Relaxed structures: CN2OS2

Hydrostatic pressure was applied to CN2OS2. The atoms and the lattice relaxed at each pressure.

CN2OS2 (P212121), relaxed in r2SCAN+D3(BJ) (our DFT code) (doubtful):
{"group": "P2_12_12_1", "cell": {"a": 4.258, "b": 9.387, "c": 10.474}, "sites": [["C", "4a", 0.2167, 0.1653, 0.1709], ["N", "4a", 0.1167, 0.0505, 0.1661], ["N", "4a", 0.1405, 0.4071, 0.0746], ["O", "4a", 0.1004, 0.3478, 0.5998], ["S", "4a", 0.1282, 0.6704, 0.6823], ["S", "4a", 0.1595, 0.5649, 0.0373]]}

CN2OS2 (P212121), relaxed in rVV10 (our DFT code):
{"group": "P2_12_12_1", "cell": {"a": 4.139, "b": 9.342, "c": 10.675}, "sites": [["C", "4a", 0.2222, 0.1618, 0.1731], ["N", "4a", 0.1224, 0.045, 0.166], ["N", "4a", 0.1452, 0.4054, 0.0749], ["O", "4a", 0.095, 0.3419, 0.5997], ["S", "4a", 0.1226, 0.6707, 0.6869], ["S", "4a", 0.1633, 0.5654, 0.0356]]}

CN2OS2 (P212121), relaxed in HSE06+D3(BJ) (our DFT code):
{"group": "P2_12_12_1", "cell": {"a": 4.264, "b": 9.378, "c": 10.618}, "sites": [["C", "4a", 0.2182, 0.1658, 0.1706], ["N", "4a", 0.1176, 0.0519, 0.1646], ["N", "4a", 0.1489, 0.4077, 0.0766], ["O", "4a", 0.0956, 0.3486, 0.5991], ["S", "4a", 0.1253, 0.6701, 0.6836], ["S", "4a", 0.1685, 0.5634, 0.0379]]}

CN2OS2 (P212121), relaxed in PBEsol+D3 (SIESTA) (doubtful: it relaxed to a cell whose proportions differ from the given one's by over 8%):
{"group": "P2_12_12_1", "cell": {"a": 3.803, "b": 9.092, "c": 10.485}, "sites": [["C", "4a", 0.2241, 0.1515, 0.1747], ["N", "4a", 0.1163, 0.0287, 0.1607], ["N", "4a", 0.1453, 0.4001, 0.0763], ["O", "4a", 0.0953, 0.334, 0.6055], ["S", "4a", 0.1165, 0.6752, 0.6949], ["S", "4a", 0.1566, 0.5654, 0.036]]}

CN2OS2 (P212121), at 1 GPa, relaxed in r2SCAN+D3(BJ) (our DFT code):
{"group": "P2_12_12_1", "cell": {"a": 4.061, "b": 9.289, "c": 10.305}, "sites": [["C", "4a", 0.218, 0.164, 0.1733], ["N", "4a", 0.1149, 0.0477, 0.1678], ["N", "4a", 0.14, 0.4064, 0.0733], ["O", "4a", 0.1036, 0.3429, 0.598], ["S", "4a", 0.1225, 0.6698, 0.6852], ["S", "4a", 0.1526, 0.5652, 0.0337]]}

CN2OS2 (P212121), at 1 GPa, relaxed in rVV10 (our DFT code):
{"group": "P2_12_12_1", "cell": {"a": 3.972, "b": 9.264, "c": 10.531}, "sites": [["C", "4a", 0.2228, 0.1604, 0.1747], ["N", "4a", 0.1207, 0.0423, 0.1667], ["N", "4a", 0.1444, 0.4045, 0.0739], ["O", "4a", 0.0994, 0.3381, 0.5993], ["S", "4a", 0.1185, 0.6707, 0.6893], ["S", "4a", 0.1564, 0.5655, 0.0333]]}

CN2OS2 (P212121), at 1 GPa, relaxed in HSE06+D3(BJ) (our DFT code):
{"group": "P2_12_12_1", "cell": {"a": 4.074, "b": 9.265, "c": 10.378}, "sites": [["C", "4a", 0.219, 0.1638, 0.1727], ["N", "4a", 0.1154, 0.0482, 0.1661], ["N", "4a", 0.1465, 0.4068, 0.075], ["O", "4a", 0.0976, 0.3445, 0.5973], ["S", "4a", 0.1203, 0.6699, 0.6862], ["S", "4a", 0.1611, 0.564, 0.0341]]}

CN2OS2 (P212121), at 1 GPa, relaxed in PBEsol+D3 (SIESTA) (doubtful: it relaxed to a cell whose proportions differ from the given one's by over 8%):
{"group": "P2_12_12_1", "cell": {"a": 3.698, "b": 9.03, "c": 10.41}, "sites": [["C", "4a", 0.2223, 0.15, 0.1758], ["N", "4a", 0.1129, 0.0264, 0.1611], ["N", "4a", 0.1438, 0.3992, 0.0754], ["O", "4a", 0.0953, 0.3325, 0.6052], ["S", "4a", 0.1149, 0.6756, 0.6959], ["S", "4a", 0.1526, 0.5653, 0.0344]]}

CN2OS2 (P212121), at 2 GPa, relaxed in r2SCAN+D3(BJ) (our DFT code):
{"group": "P2_12_12_1", "cell": {"a": 3.925, "b": 9.232, "c": 10.199}, "sites": [["C", "4a", 0.2188, 0.1632, 0.1749], ["N", "4a", 0.1133, 0.0461, 0.1689], ["N", "4a", 0.1409, 0.4059, 0.0725], ["O", "4a", 0.1069, 0.3395, 0.5973], ["S", "4a", 0.1184, 0.6694, 0.6875], ["S", "4a", 0.148, 0.5652, 0.0315]]}

CN2OS2 (P212121), at 2 GPa, relaxed in rVV10 (our DFT code):
{"group": "P2_12_12_1", "cell": {"a": 3.864, "b": 9.208, "c": 10.419}, "sites": [["C", "4a", 0.222, 0.1595, 0.1756], ["N", "4a", 0.118, 0.0406, 0.1673], ["N", "4a", 0.1432, 0.404, 0.073], ["O", "4a", 0.1024, 0.3357, 0.5991], ["S", "4a", 0.1161, 0.6707, 0.6905], ["S", "4a", 0.151, 0.5658, 0.0316]]}

CN2OS2 (P212121), at 2 GPa, relaxed in HSE06+D3(BJ) (our DFT code):
{"group": "P2_12_12_1", "cell": {"a": 3.946, "b": 9.195, "c": 10.229}, "sites": [["C", "4a", 0.2191, 0.1626, 0.1741], ["N", "4a", 0.1134, 0.046, 0.1669], ["N", "4a", 0.1455, 0.4062, 0.0741], ["O", "4a", 0.0992, 0.3417, 0.5966], ["S", "4a", 0.1167, 0.6699, 0.6881], ["S", "4a", 0.1562, 0.5642, 0.0319]]}

CN2OS2 (P212121), at 2 GPa, relaxed in PBEsol+D3 (SIESTA) (doubtful: it relaxed to a cell whose proportions differ from the given one's by over 8%):
{"group": "P2_12_12_1", "cell": {"a": 3.623, "b": 8.994, "c": 10.314}, "sites": [["C", "4a", 0.2221, 0.1501, 0.1769], ["N", "4a", 0.1107, 0.0259, 0.162], ["N", "4a", 0.144, 0.3991, 0.0746], ["O", "4a", 0.098, 0.3305, 0.6043], ["S", "4a", 0.1121, 0.6751, 0.6969], ["S", "4a", 0.1487, 0.5655, 0.0326]]}

CN2OS2 (P212121), at 4 GPa, relaxed in r2SCAN+D3(BJ) (our DFT code) (doubtful):
{"group": "P2_12_12_1", "cell": {"a": 3.736, "b": 9.152, "c": 10.063}, "sites": [["C", "4a", 0.2198, 0.1622, 0.177], ["N", "4a", 0.1107, 0.0439, 0.1705], ["N", "4a", 0.1434, 0.4052, 0.0714], ["O", "4a", 0.1127, 0.3348, 0.597], ["S", "4a", 0.1123, 0.6691, 0.6905], ["S", "4a", 0.1418, 0.5653, 0.0287]]}

CN2OS2 (P212121), at 4 GPa, relaxed in rVV10 (our DFT code):
{"group": "P2_12_12_1", "cell": {"a": 3.714, "b": 9.128, "c": 10.245}, "sites": [["C", "4a", 0.2217, 0.1581, 0.1772], ["N", "4a", 0.1143, 0.0382, 0.1687], ["N", "4a", 0.1436, 0.4032, 0.0715], ["O", "4a", 0.108, 0.3322, 0.5989], ["S", "4a", 0.111, 0.6709, 0.6922], ["S", "4a", 0.1436, 0.566, 0.0292]]}

CN2OS2 (P212121), at 4 GPa, relaxed in HSE06+D3(BJ) (our DFT code):
{"group": "P2_12_12_1", "cell": {"a": 3.765, "b": 9.104, "c": 10.037}, "sites": [["C", "4a", 0.2191, 0.1609, 0.176], ["N", "4a", 0.1102, 0.043, 0.1679], ["N", "4a", 0.1451, 0.4053, 0.0731], ["O", "4a", 0.1031, 0.3378, 0.5963], ["S", "4a", 0.112, 0.67, 0.6912], ["S", "4a", 0.1492, 0.5643, 0.0292]]}

CN2OS2 (P212121), at 4 GPa, relaxed in PBEsol+D3 (SIESTA):
{"group": "P2_12_12_1", "cell": {"a": 3.513, "b": 8.913, "c": 10.17}, "sites": [["C", "4a", 0.2203, 0.1486, 0.1783], ["N", "4a", 0.1056, 0.0234, 0.163], ["N", "4a", 0.1427, 0.398, 0.073], ["O", "4a", 0.0988, 0.3286, 0.6036], ["S", "4a", 0.1079, 0.6756, 0.6977], ["S", "4a", 0.1428, 0.5656, 0.0303]]}
